Relaxed structures from a DFT study of a Si dangling bond (backed by two O and one Si) near the interface of SiO2 on Si(110)

They can include metastable forms and reference structures, such as a clean host or a free molecule. Learned potentials proposed many of the starting structures, and made any amorphous part.

A reaction's end (FH5O73Si152), relaxed in r2SCAN:
231
Lattice="10.8886 0 0 0 11.5491 0 -0.1241 0.8352 31.0585" pbc="T T T"
Si 1.525 4.099 0.531
Si 1.503 0.317 0.61
Si 7.928 2.159 0.624
Si 7.962 6.083 0.637
Si 2.869 6.048 0.678
Si 1.439 7.899 0.671
Si 2.726 9.87 0.701
Si 6.631 0.209 0.832
Si 2.908 2.201 0.763
Si 6.675 4.134 0.845
Si 8.073 9.926 0.806
Si 6.69 8.037 0.856
Si 9.505 2.2 2.429
Si 0.032 4.116 2.431
Si 9.522 6.041 2.447
Si 0.016 0.299 2.49
Si -0.002 7.959 2.55
Si 9.546 9.909 2.619
Si 4.073 6.042 2.696
Si 3.995 9.885 2.69
Si 5.348 0.25 2.761
Si 4.053 2.208 2.785
Si 5.402 4.12 2.779
Si 5.385 7.995 2.773
Si 8.187 2.196 4.446
Si 1.296 0.282 4.503
Si 1.29 4.127 4.471
Si 8.191 6.042 4.454
Si 1.301 7.965 4.53
Si 6.819 0.271 4.574
Si 2.639 2.206 4.615
Si 6.838 4.121 4.594
Si 2.656 6.044 4.555
Si 6.831 7.971 4.596
Si 2.639 9.898 4.577
Si 8.183 9.9 4.553
Si 9.501 2.196 6.415
Si 10.851 4.126 6.422
Si 9.498 6.051 6.425
Si 5.426 0.277 6.477
Si 10.857 0.275 6.451
Si 4.059 2.204 6.49
Si 5.435 4.123 6.486
Si 4.06 6.043 6.457
Si 5.427 7.97 6.488
Si 10.857 7.969 6.47
Si 4.058 9.899 6.467
Si 9.508 9.898 6.487
Si 1.346 0.274 8.374
Si 6.775 0.274 8.402
Si 2.703 2.202 8.405
Si 8.137 2.199 8.35
Si 1.338 4.124 8.351
Si 6.779 4.124 8.408
Si 2.707 6.046 8.384
Si 8.134 6.052 8.357
Si 1.347 7.971 8.387
Si 6.771 7.973 8.418
Si 2.708 9.898 8.402
Si 8.134 9.897 8.397
Si 4.056 2.2 10.328
Si 9.505 2.197 10.273
Si -0.027 4.128 10.276
Si 5.419 4.125 10.329
Si 4.06 6.05 10.313
Si 9.503 6.055 10.276
Si -0.015 7.974 10.315
Si 5.42 7.976 10.348
Si 4.058 9.897 10.339
Si 9.51 9.895 10.307
Si -0.021 11.821 10.299
Si 5.417 11.823 10.325
Si 2.681 2.199 12.235
Si 8.143 2.195 12.199
Si 1.331 4.133 12.206
Si 6.789 4.127 12.241
Si 2.699 6.053 12.23
Si 8.147 6.056 12.205
Si 8.158 9.896 12.232
Si 1.331 11.816 12.236
Si 6.789 11.812 12.236
Si 1.337 7.977 12.258
Si 6.785 7.984 12.275
Si 2.7 9.9 12.272
Si 4.07 2.184 14.129
Si 9.521 2.193 14.102
Si -0.026 4.125 14.128
Si 4.082 6.069 14.137
Si 9.501 6.06 14.125
Si 5.413 4.114 14.156
Si -0.019 7.976 14.194
Si 5.418 7.994 14.211
Si 4.039 9.904 14.225
Si 9.5 9.892 14.167
Si -0.021 11.816 14.166
Si 5.42 11.823 14.154
Si 8.212 2.202 16.035
Si 1.456 4.107 15.963
Si 2.716 6.065 16.036
Si 8.074 6.052 15.992
Si 8.078 9.907 16.046
Si 2.769 2.167 16.069
Si 6.783 4.095 16.066
Si 1.326 11.849 16.108
Si 6.787 11.858 16.066
Si 1.303 7.969 16.162
Si 6.707 7.988 16.194
Si 2.675 9.899 16.182
Si 9.495 5.932 17.819
Si 9.631 2.328 17.942
Si 0.172 4.189 17.866
Si 4.114 2.182 18.015
Si 5.451 4.109 18.022
Si 4.029 5.987 17.976
Si 10.662 7.966 17.997
Si 9.409 9.975 17.951
Si -0.044 11.822 18.044
Si 5.461 11.805 18.011
Si 5.291 7.937 18.166
Si 4.004 9.978 18.164
O 8.579 5.508 19.13
H 3.208 2.186 19.204
O 8.588 2.757 19.151
O 1 4.329 19.303
O 3.084 5.953 19.325
O 8.508 10.119 19.324
O 6.362 4.124 19.405
O 0.862 11.598 19.404
O 6.408 11.728 19.358
O 6.102 7.657 19.592
O 3.152 10.307 19.552
Si 7.947 4.136 19.725
Si 1.898 5.328 20.217
Si 0.325 7.93 20.251
Si 7.423 10.853 20.262
Si 1.784 10.665 20.358
O 1.104 9.249 20.746
O 1.014 6.564 20.782
F 9.78 8.004 20.942
Si 6.124 8.173 21.122
O 6.661 9.699 21.1
O 8.277 4.131 21.281
O 8.093 11.882 21.311
O 2.497 4.52 21.467
O 1.956 11.458 21.742
O 4.637 8.204 21.785
O 6.995 7.194 22.094
O 3.091 2.102 22.37
O 4.953 3.976 22.366
Si 3.357 3.689 22.528
Si 8.731 4.588 22.743
Si 7.701 0.822 22.804
O 6.609 2.005 22.793
O 9.201 6.139 22.834
Si 2.089 0.974 22.95
O 9.97 3.695 23.237
Si 8.121 7.269 23.275
O 0.711 1.672 23.435
Si 6.084 3.405 23.393
Si 4.45 8.325 23.392
O 8.422 8.865 23.454
O 9.031 1.257 23.584
O 7.373 4.36 23.62
O 7.009 11.155 23.578
O 3.205 9.268 23.757
Si 10.213 2.274 23.975
O 4.123 6.851 24.002
O 5.82 8.914 24.039
O 2.932 4.053 24.058
Si 7.229 9.701 24.204
O 2.7 11.768 24.25
H 0.363 9.214 24.591
O 0.787 10.074 24.6
Si 2.387 10.255 24.749
O 5.336 3.261 24.834
O 7.828 6.851 24.84
Si 3.891 3.793 25.349
Si 3.612 6.692 25.536
O 10.134 2.53 25.581
O 2.009 6.959 25.629
O 7.595 9.915 25.765
O 10.293 7.161 25.912
O 9.082 4.883 26.125
O 4 5.226 26.105
Si 8.813 6.478 26.072
H 6.697 0.709 26.289
O 3.25 2.676 26.306
O 2.856 10.008 26.285
O 4.375 7.839 26.37
Si 9.467 3.437 26.743
Si 0.811 7.027 26.711
Si 6.772 10.885 26.786
O 5.3 10.283 26.958
Si 4.07 9.272 27.061
O 8.126 2.799 27.404
O 8.14 7.037 27.429
O 1.366 1.293 27.577
Si 2.643 2.265 27.733
O 0.888 5.737 27.655
O 1.022 8.287 27.689
O 10.473 3.577 28.009
O 7.473 10.854 28.244
O 9.858 12.014 28.349
O 2.174 3.611 28.511
O 9.688 9.41 28.498
O 3.736 1.467 28.626
Si 0.797 4.454 28.607
O 3.854 8.896 28.625
O 7.37 4.95 28.709
O 5.924 2.831 28.848
Si 7.446 3.351 28.768
Si 7.415 6.549 28.78
Si 0.535 12.11 28.75
O 5.907 7.143 28.86
Si 0.361 9.167 28.854
O 1.111 10.603 28.923
Si 8.931 10.79 28.887
Si 4.757 7.993 29.628
Si 4.803 2.045 29.692
O 8.298 2.908 30.088
O 8.294 6.981 30.087
O 0.666 1.323 30.177
O 0.56 4.874 30.152
O 0.476 8.496 30.318
O 3.761 6.993 30.428
O 5.529 0.882 30.549
O 8.859 10.871 30.495
O 5.511 8.995 30.646
H 3.542 10.704 30.616
O 4.009 3.027 30.705
H 5.589 5.031 30.774

A reaction's end (FH7O73Si152), relaxed in HSE06:
233
Lattice="10.8886 0 0 0 11.5491 0 -0.1241 0.8352 31.0585" pbc="T T T"
Si 1.512 0.313 0.642
Si 1.522 4.086 0.554
Si 7.927 2.16 0.66
Si 2.859 6.043 0.694
Si 7.955 6.082 0.66
Si 1.436 7.898 0.686
Si 2.727 9.864 0.734
Si 2.911 2.199 0.798
Si 8.057 9.931 0.819
Si 6.62 0.215 0.86
Si 6.674 4.133 0.875
Si 6.681 8.034 0.871
Si 0.027 4.114 2.447
Si 0.012 0.294 2.508
Si 9.505 2.197 2.456
Si 9.52 6.038 2.463
Si -0.008 7.956 2.561
Si 9.54 9.906 2.626
Si 4.069 6.039 2.71
Si 3.994 9.881 2.717
Si 5.344 0.247 2.789
Si 4.06 2.207 2.812
Si 5.401 4.121 2.804
Si 5.38 7.991 2.789
Si 1.295 0.279 4.515
Si 8.186 2.193 4.463
Si 1.288 4.125 4.481
Si 8.191 6.04 4.465
Si 1.298 7.962 4.537
Si 6.823 0.267 4.589
Si 2.634 2.204 4.629
Si 6.841 4.12 4.611
Si 2.653 6.042 4.565
Si 6.832 7.967 4.606
Si 2.634 9.894 4.595
Si 8.184 9.896 4.561
Si 9.503 2.193 6.424
Si 10.851 4.124 6.428
Si 9.5 6.048 6.43
Si 5.426 0.273 6.484
Si 10.856 0.272 6.458
Si 4.061 2.2 6.496
Si 5.434 4.12 6.494
Si 4.061 6.04 6.461
Si 5.427 7.967 6.493
Si 10.857 7.965 6.473
Si 4.059 9.895 6.476
Si 9.51 9.893 6.491
Si 1.343 4.121 8.349
Si 1.35 0.269 8.374
Si 6.778 0.271 8.402
Si 2.704 2.197 8.405
Si 8.138 2.195 8.352
Si 6.781 4.12 8.409
Si 2.709 6.043 8.383
Si 8.134 6.048 8.355
Si 1.351 7.967 8.383
Si 6.774 7.97 8.419
Si 2.711 9.893 8.405
Si 8.134 9.893 8.397
Si 4.061 2.195 10.323
Si 9.51 2.192 10.266
Si -0.024 4.124 10.267
Si 5.421 4.12 10.324
Si 4.065 6.046 10.308
Si 9.507 6.051 10.266
Si -0.012 7.969 10.305
Si 5.424 7.971 10.346
Si 4.064 9.893 10.335
Si 9.515 9.89 10.301
Si -0.018 11.816 10.293
Si 5.42 11.818 10.319
Si 2.682 2.194 12.223
Si 8.147 2.19 12.187
Si 1.336 4.128 12.19
Si 6.795 4.122 12.228
Si 2.703 6.049 12.22
Si 8.152 6.051 12.19
Si 1.343 7.973 12.241
Si 8.165 9.891 12.225
Si 1.336 11.81 12.224
Si 6.797 11.806 12.222
Si 6.793 7.98 12.267
Si 2.705 9.895 12.261
Si 4.078 2.178 14.108
Si 9.53 2.186 14.083
Si -0.021 4.119 14.106
Si 5.417 4.109 14.135
Si 4.091 6.065 14.121
Si 9.51 6.058 14.101
Si 5.425 11.817 14.131
Si -0.011 7.972 14.171
Si 5.426 7.99 14.199
Si 4.047 9.899 14.209
Si 9.507 9.885 14.157
Si -0.015 11.81 14.15
Si 1.474 4.099 15.924
Si 2.785 2.158 16.049
Si 8.215 2.192 16.009
Si 6.8 4.089 16.029
Si 8.082 6.049 15.961
Si 2.725 6.061 16.015
Si 8.082 9.902 16.035
Si 6.79 11.849 16.037
Si 1.312 7.965 16.131
Si 1.337 11.845 16.085
Si 6.712 7.982 16.183
Si 2.679 9.895 16.158
Si 0.186 4.181 17.817
Si 9.521 5.936 17.769
Si 9.643 2.327 17.901
Si 4.046 5.965 17.949
Si 9.424 9.967 17.932
Si 4.141 2.176 17.988
Si 5.481 4.1 17.984
Si 10.683 7.967 17.963
Si -0.037 11.822 18.016
Si 5.468 11.786 17.982
Si 3.993 9.974 18.148
Si 5.283 7.93 18.152
O 8.624 2.767 19.124
O 8.605 5.518 19.081
H 3.241 2.191 19.177
O 1.024 4.292 19.247
O 3.128 5.883 19.308
O 8.553 10.098 19.331
O 6.433 11.684 19.312
O 6.397 4.125 19.363
O 0.867 11.617 19.376
O 3.141 10.314 19.531
O 6.08 7.656 19.587
Si 7.981 4.148 19.677
Si 1.907 5.293 20.169
Si 0.291 7.918 20.24
Si 7.443 10.834 20.237
Si 1.767 10.667 20.332
O 1.017 6.532 20.685
O 1.074 9.259 20.691
H 9.85 7.933 20.876
Si 6.117 8.17 21.112
O 6.687 9.681 21.081
O 8.33 4.169 21.231
O 8.085 11.879 21.287
O 2.456 4.499 21.452
O 1.918 11.449 21.729
O 4.645 8.213 21.791
O 6.993 7.187 22.084
O 4.915 3.955 22.327
O 3.05 2.089 22.357
Si 3.321 3.672 22.51
Si 8.715 4.599 22.711
Si 7.687 0.826 22.773
O 6.607 2.018 22.754
O 9.196 6.17 22.831
Si 2.046 0.965 22.937
H 10.752 6.907 23.085
F 0.506 7.581 23.198
Si 6.059 3.41 23.345
O 9.938 3.719 23.254
Si 8.07 7.276 23.303
O 0.672 1.682 23.413
Si 4.453 8.338 23.395
O 7.331 4.399 23.537
O 8.406 8.86 23.454
O 6.995 11.16 23.546
O 9.005 1.275 23.561
O 3.249 9.322 23.752
Si 10.185 2.283 23.971
O 2.926 4.041 24.045
O 4.097 6.876 24.005
O 5.84 8.896 24.036
H 0.536 9.145 24.183
Si 7.225 9.72 24.196
O 2.645 11.78 24.25
O 0.815 9.943 24.646
O 5.336 3.262 24.794
Si 2.389 10.257 24.755
O 7.822 6.833 24.854
Si 3.896 3.792 25.328
Si 3.605 6.694 25.541
O 10.101 2.527 25.576
O 2.008 6.926 25.678
O 7.597 9.955 25.745
O 10.276 7.104 25.955
O 9.022 4.857 26.135
O 4.024 5.225 26.073
Si 8.793 6.456 26.104
H 6.648 0.721 26.28
O 3.268 2.683 26.302
O 2.894 10.041 26.285
O 4.368 7.841 26.37
Si 0.801 7.037 26.739
Si 9.454 3.429 26.756
Si 6.774 10.903 26.785
O 5.33 10.255 26.993
Si 4.08 9.271 27.07
O 8.109 7.026 27.446
O 8.138 2.782 27.452
O 1.39 1.302 27.601
Si 2.661 2.283 27.732
O 0.883 5.784 27.732
O 1.004 8.318 27.685
O 10.49 3.596 27.988
O 7.504 10.901 28.222
O 9.888 12.031 28.383
O 2.185 3.634 28.49
O 9.691 9.434 28.533
O 3.757 1.498 28.629
Si 0.804 4.462 28.62
O 3.859 8.883 28.629
O 7.385 4.943 28.74
Si 7.46 3.348 28.81
Si 7.403 6.54 28.807
Si 0.564 12.118 28.776
O 5.939 2.84 28.896
O 5.892 7.116 28.887
Si 0.366 9.183 28.867
O 1.127 10.61 28.944
Si 8.941 10.818 28.901
Si 4.749 7.982 29.642
Si 4.803 2.061 29.719
O 8.308 2.915 30.132
O 8.278 6.979 30.11
O 0.701 1.323 30.202
O 0.566 4.829 30.177
O 0.49 8.507 30.327
O 3.747 6.995 30.446
O 8.825 10.896 30.504
O 5.513 0.896 30.582
O 3.994 3.033 30.724
O 5.509 8.978 30.658
H 3.547 10.7 30.654
H 5.588 5.023 30.805

A reaction's end (FH7O73Si152), relaxed in HSE06:
233
Lattice="10.8886 0 0 0 11.5491 0 -0.1241 0.8352 31.0585" pbc="T T T"
Si 1.521 4.089 0.548
Si 1.509 0.31 0.642
Si 7.928 2.159 0.649
Si 2.864 6.041 0.697
Si 7.96 6.08 0.65
Si 1.439 7.895 0.691
Si 2.729 9.862 0.733
Si 2.909 2.198 0.788
Si 8.06 9.928 0.825
Si 6.623 0.214 0.854
Si 6.676 4.132 0.869
Si 6.687 8.03 0.877
Si 9.507 2.196 2.448
Si 0.03 4.112 2.444
Si 0.015 0.294 2.509
Si 9.523 6.037 2.458
Si -0.005 7.955 2.564
Si 9.545 9.905 2.629
Si 4.073 6.037 2.712
Si 3.999 9.879 2.714
Si 5.347 0.247 2.783
Si 4.06 2.207 2.804
Si 5.405 4.119 2.8
Si 5.384 7.989 2.792
Si 1.3 0.278 4.514
Si 8.19 2.192 4.458
Si 1.292 4.124 4.478
Si 8.195 6.039 4.462
Si 1.303 7.96 4.539
Si 6.826 0.267 4.585
Si 2.639 2.204 4.624
Si 6.844 4.118 4.607
Si 2.657 6.04 4.565
Si 6.836 7.966 4.607
Si 2.639 9.893 4.593
Si 8.186 9.895 4.562
Si 9.508 2.192 6.419
Si 10.855 4.123 6.425
Si 9.505 6.047 6.427
Si 5.431 0.272 6.48
Si 10.861 0.271 6.456
Si 4.066 2.2 6.491
Si 5.439 4.12 6.491
Si 4.066 6.039 6.46
Si -0.027 7.965 6.476
Si 5.432 7.966 6.495
Si 4.065 9.894 6.474
Si 9.515 9.893 6.49
Si 8.144 2.195 8.347
Si 1.347 4.121 8.346
Si 1.355 0.269 8.371
Si 6.784 0.27 8.398
Si 2.709 2.197 8.399
Si 6.788 4.12 8.406
Si 2.714 6.043 8.382
Si 8.141 6.048 8.354
Si 1.356 7.967 8.388
Si 6.781 7.969 8.419
Si 2.715 9.893 8.403
Si 8.141 9.892 8.396
Si 4.068 2.195 10.315
Si 9.516 2.192 10.262
Si -0.017 4.124 10.266
Si 5.427 4.121 10.319
Si 4.072 6.047 10.304
Si 9.515 6.052 10.266
Si -0.003 7.969 10.314
Si 5.43 7.971 10.346
Si 4.069 9.892 10.333
Si 9.521 9.889 10.3
Si -0.012 11.815 10.291
Si 5.426 11.817 10.315
Si 2.691 2.194 12.214
Si 8.149 2.191 12.18
Si 1.347 4.132 12.187
Si 6.802 4.126 12.223
Si 2.714 6.052 12.218
Si 8.159 6.054 12.189
Si 8.17 9.888 12.221
Si 1.346 11.808 12.219
Si 6.802 11.803 12.216
Si 1.352 7.973 12.255
Si 6.796 7.978 12.271
Si 2.715 9.894 12.261
Si 4.094 2.179 14.091
Si 9.544 2.191 14.065
Si -0.016 4.124 14.098
Si 5.426 4.113 14.131
Si 4.093 6.067 14.125
Si 9.515 6.062 14.102
Si -0.012 11.809 14.139
Si 5.437 11.815 14.129
Si -0.001 7.972 14.193
Si 5.436 7.988 14.211
Si 4.055 9.894 14.211
Si 9.515 9.881 14.151
Si 1.47 4.09 15.919
Si 2.789 2.16 16.017
Si 8.249 2.204 15.995
Si 6.816 4.091 16.021
Si 2.708 6.056 16.01
Si 8.09 6.056 15.966
Si 8.096 9.898 16.029
Si 6.833 11.864 16.014
Si 1.351 11.845 16.061
Si 1.297 7.964 16.181
Si 6.715 7.985 16.206
Si 2.677 9.894 16.155
Si 0.197 4.155 17.825
Si 9.527 5.891 17.775
Si 4.138 2.18 17.947
Si 9.663 2.293 17.903
Si 4.037 5.955 17.93
Si 9.435 9.99 17.927
Si 5.507 11.827 17.937
Si 5.481 4.093 17.961
Si 10.645 7.951 18.032
Si 0.006 11.808 17.999
Si 5.229 7.941 18.149
Si 4.038 10.031 18.103
H 3.248 2.181 19.144
O 8.622 2.67 19.128
O 8.615 5.391 19.061
O 6.387 4.055 19.344
O 1.01 4.298 19.265
O 3.125 5.862 19.293
O 8.559 10.23 19.302
O 6.408 11.746 19.31
O 0.895 11.578 19.365
O 3.285 10.508 19.504
O 5.88 7.63 19.637
Si 7.966 4.046 19.681
H 8.225 7.366 19.661
H 8.402 8.084 19.673
Si 1.919 5.28 20.179
Si 7.418 10.887 20.227
Si 0.45 7.952 20.269
Si 1.886 10.707 20.305
O 1.402 9.198 20.589
O 1.07 6.537 20.733
O 6.667 9.692 21.013
Si 6.045 8.206 21.131
O 8.272 4.078 21.24
F 10.084 8.194 21.206
O 8.044 11.902 21.311
O 2.47 4.476 21.449
O 1.928 11.452 21.728
O 4.59 8.316 21.84
O 6.91 7.226 22.108
O 3.051 2.082 22.38
O 4.911 3.951 22.354
Si 3.321 3.665 22.525
Si 8.686 4.576 22.7
Si 7.658 0.818 22.807
O 6.556 1.987 22.811
O 9.12 6.137 22.761
Si 2.036 0.963 22.944
O 9.921 3.703 23.238
Si 8.062 7.26 23.267
O 0.652 1.666 23.403
Si 6.042 3.397 23.383
Si 4.418 8.366 23.444
O 8.377 8.849 23.465
O 8.981 1.267 23.588
O 7.325 4.36 23.567
O 6.98 11.137 23.566
O 3.171 9.291 23.829
Si 10.169 2.279 23.967
O 4.083 6.881 24.016
O 2.905 4.044 24.052
O 5.792 8.923 24.101
Si 7.208 9.701 24.223
O 2.628 11.78 24.262
H 0.347 9.204 24.65
O 0.754 10.068 24.687
O 5.31 3.277 24.83
O 7.819 6.822 24.832
Si 2.35 10.279 24.807
Si 3.863 3.799 25.344
Si 3.57 6.7 25.544
O 10.107 2.532 25.573
O 1.967 6.949 25.645
O 7.599 9.943 25.769
O 10.265 7.146 25.94
O 9.054 4.873 26.138
O 3.967 5.232 26.093
Si 8.787 6.464 26.08
H 6.648 0.711 26.302
O 3.234 2.683 26.308
O 2.859 10.056 26.333
O 4.317 7.843 26.392
Si 0.783 7.028 26.736
Si 9.457 3.433 26.75
Si 6.766 10.891 26.8
O 5.316 10.249 26.992
Si 4.058 9.277 27.092
O 8.131 2.795 27.435
O 8.104 7.025 27.43
O 1.377 1.291 27.61
Si 2.646 2.275 27.742
O 0.872 5.757 27.698
O 0.996 8.296 27.698
O 10.48 3.582 27.998
O 7.488 10.879 28.244
O 9.873 12.016 28.384
O 2.173 3.622 28.509
O 9.684 9.419 28.535
O 3.751 1.492 28.629
Si 0.793 4.454 28.62
O 7.37 4.948 28.733
O 3.852 8.894 28.653
Si 7.453 3.353 28.797
Si 7.4 6.544 28.794
Si 0.548 12.106 28.781
O 5.934 2.837 28.884
O 5.892 7.13 28.88
Si 0.357 9.17 28.877
O 1.114 10.598 28.949
Si 8.932 10.802 28.908
Si 4.803 2.057 29.713
Si 4.751 7.985 29.651
O 8.302 2.919 30.119
O 8.277 6.98 30.099
O 0.684 1.311 30.208
O 0.562 4.849 30.171
O 0.484 8.497 30.337
O 3.754 6.99 30.45
O 8.832 10.881 30.511
O 5.517 0.894 30.576
O 3.997 3.03 30.721
O 5.511 8.977 30.668
H 3.546 10.699 30.651
H 5.588 5.022 30.801

A reaction's end (FH5O73Si152), relaxed in HSE06:
231
Lattice="10.8886 0 0 0 11.5491 0 -0.1241 0.8352 31.0585" pbc="T T T"
Si 1.525 4.095 0.547
Si 1.509 0.314 0.642
Si 7.928 2.164 0.653
Si 2.868 6.047 0.693
Si 7.959 6.085 0.655
Si 1.44 7.899 0.692
Si 2.729 9.867 0.736
Si 2.91 2.201 0.789
Si 8.06 9.93 0.821
Si 6.625 0.217 0.856
Si 6.675 4.136 0.871
Si 6.683 8.036 0.874
Si 0.03 4.118 2.443
Si 0.013 0.299 2.51
Si 9.506 2.202 2.452
Si 9.52 6.041 2.462
Si -0.006 7.959 2.565
Si 9.543 9.909 2.628
Si 4.072 6.041 2.711
Si 3.997 9.884 2.717
Si 5.346 0.252 2.785
Si 4.058 2.211 2.807
Si 5.404 4.123 2.802
Si 5.382 7.994 2.791
Si 1.296 0.283 4.517
Si 8.187 2.197 4.462
Si 1.288 4.129 4.48
Si 8.191 6.043 4.466
Si 1.299 7.965 4.54
Si 6.823 0.272 4.589
Si 2.636 2.208 4.627
Si 6.841 4.123 4.611
Si 2.654 6.045 4.565
Si 6.833 7.971 4.608
Si 2.636 9.898 4.596
Si 8.184 9.9 4.562
Si 9.502 2.197 6.424
Si 10.851 4.128 6.428
Si 9.5 6.052 6.431
Si 5.426 0.278 6.484
Si 10.856 0.276 6.46
Si 4.06 2.205 6.496
Si 5.434 4.125 6.495
Si 4.061 6.044 6.462
Si 5.427 7.971 6.495
Si 10.857 7.97 6.477
Si 4.059 9.899 6.478
Si 9.51 9.898 6.493
Si 1.348 0.275 8.376
Si 6.776 0.276 8.404
Si 2.703 2.203 8.406
Si 8.137 2.2 8.353
Si 1.34 4.126 8.352
Si 6.78 4.125 8.411
Si 2.707 6.048 8.385
Si 8.133 6.053 8.358
Si 1.35 7.972 8.388
Si 6.773 7.974 8.421
Si 2.709 9.899 8.407
Si 8.133 9.898 8.398
Si 4.059 2.201 10.324
Si 9.507 2.198 10.27
Si -0.026 4.129 10.272
Si 5.419 4.126 10.326
Si 4.063 6.051 10.311
Si 9.505 6.056 10.272
Si -0.014 7.975 10.312
Si 5.421 7.977 10.348
Si 4.061 9.898 10.339
Si 9.512 9.896 10.303
Si -0.021 11.822 10.296
Si 5.418 11.824 10.323
Si 2.68 2.2 12.225
Si 8.144 2.197 12.191
Si 1.333 4.135 12.197
Si 6.791 4.129 12.232
Si 2.7 6.055 12.223
Si 8.149 6.057 12.196
Si 1.34 7.979 12.249
Si 8.16 9.897 12.225
Si 1.333 11.816 12.227
Si 6.792 11.812 12.228
Si 6.789 7.985 12.27
Si 2.702 9.901 12.265
Si 4.073 2.185 14.111
Si 9.527 2.194 14.087
Si -0.024 4.127 14.116
Si 5.412 4.116 14.139
Si 4.085 6.072 14.126
Si 9.505 6.063 14.109
Si 5.422 11.824 14.141
Si -0.016 7.978 14.181
Si 5.421 7.996 14.203
Si 4.042 9.905 14.214
Si 9.503 9.891 14.156
Si -0.02 11.816 14.152
Si 1.464 4.108 15.942
Si 2.775 2.166 16.047
Si 8.217 2.203 16.015
Si 6.792 4.095 16.036
Si 2.718 6.068 16.022
Si 8.074 6.055 15.969
Si 8.078 9.907 16.031
Si 6.792 11.859 16.046
Si 1.303 7.97 16.146
Si 1.332 11.85 16.086
Si 6.707 7.989 16.186
Si 2.674 9.9 16.164
Si 0.179 4.193 17.842
Si 9.498 5.93 17.789
Si 9.641 2.332 17.915
Si 9.41 9.983 17.933
Si 4.126 2.182 17.985
Si 5.465 4.104 17.987
Si 4.038 5.977 17.956
Si 10.655 7.969 17.973
Si -0.038 11.827 18.017
Si 5.465 11.802 17.988
Si 4.001 9.983 18.144
Si 5.284 7.937 18.158
O 8.608 2.757 19.129
O 8.585 5.5 19.096
H 3.224 2.193 19.173
O 1 4.334 19.279
O 3.107 5.913 19.308
O 8.52 10.141 19.308
O 6.404 11.716 19.336
O 6.377 4.112 19.366
O 0.864 11.607 19.377
O 3.154 10.331 19.528
O 6.08 7.662 19.59
Si 7.958 4.132 19.695
Si 1.906 5.32 20.195
Si 0.34 7.932 20.222
Si 7.423 10.855 20.244
Si 1.783 10.676 20.332
O 1.042 6.573 20.743
O 1.117 9.253 20.7
F 9.809 8 20.933
Si 6.123 8.176 21.117
O 6.672 9.694 21.077
O 8.279 4.135 21.251
O 8.075 11.887 21.301
O 2.478 4.517 21.458
O 1.927 11.456 21.725
O 4.645 8.215 21.792
O 6.993 7.201 22.091
O 4.924 3.947 22.35
O 3.043 2.098 22.354
Si 3.328 3.677 22.518
Si 8.707 4.581 22.721
Si 7.682 0.81 22.796
O 6.591 1.991 22.794
O 9.182 6.128 22.826
Si 2.051 0.967 22.937
O 9.932 3.678 23.231
Si 8.114 7.261 23.278
O 0.675 1.658 23.43
Si 6.06 3.393 23.376
Si 4.455 8.33 23.396
O 8.421 8.853 23.458
O 9.004 1.243 23.588
O 7.34 4.36 23.579
O 6.995 11.136 23.559
O 3.223 9.287 23.759
Si 10.182 2.264 23.974
O 2.918 4.041 24.049
O 4.099 6.864 24.003
O 5.829 8.895 24.048
Si 7.231 9.694 24.201
O 2.673 11.771 24.236
H 0.394 9.182 24.594
O 0.8 10.048 24.616
O 5.322 3.26 24.82
O 7.836 6.843 24.844
Si 2.395 10.259 24.751
Si 3.879 3.79 25.338
Si 3.598 6.693 25.536
O 10.105 2.528 25.578
O 1.997 6.956 25.647
O 7.605 9.929 25.753
O 10.287 7.146 25.94
O 9.065 4.877 26.137
O 3.99 5.224 26.085
Si 8.806 6.471 26.086
H 6.679 0.708 26.282
O 3.245 2.679 26.305
O 2.883 10.02 26.282
O 4.362 7.832 26.374
Si 0.806 7.03 26.735
Si 9.463 3.437 26.752
Si 6.782 10.887 26.78
O 5.324 10.26 26.968
Si 4.082 9.267 27.065
O 8.136 2.801 27.44
O 8.128 7.028 27.44
O 1.384 1.293 27.608
Si 2.655 2.274 27.739
O 0.894 5.757 27.694
O 1.013 8.298 27.699
O 10.489 3.588 27.997
O 7.498 10.871 28.227
O 9.88 12.016 28.382
O 2.183 3.621 28.507
O 9.695 9.419 28.53
O 3.758 1.492 28.628
Si 0.805 4.456 28.617
O 3.868 8.893 28.628
O 7.377 4.952 28.737
Si 7.458 3.358 28.802
Si 7.412 6.549 28.798
Si 0.555 12.108 28.779
O 5.939 2.842 28.888
O 5.904 7.134 28.88
Si 0.368 9.172 28.874
O 1.124 10.602 28.946
Si 8.938 10.8 28.901
Si 4.757 7.991 29.641
Si 4.807 2.059 29.714
O 8.306 2.923 30.124
O 8.284 6.983 30.106
O 0.687 1.313 30.206
O 0.571 4.853 30.167
O 0.49 8.502 30.336
O 3.754 7.002 30.442
O 8.827 10.879 30.504
O 5.521 0.897 30.577
O 3.998 3.03 30.722
O 5.511 8.985 30.662
H 3.547 10.703 30.654
H 5.587 5.027 30.804
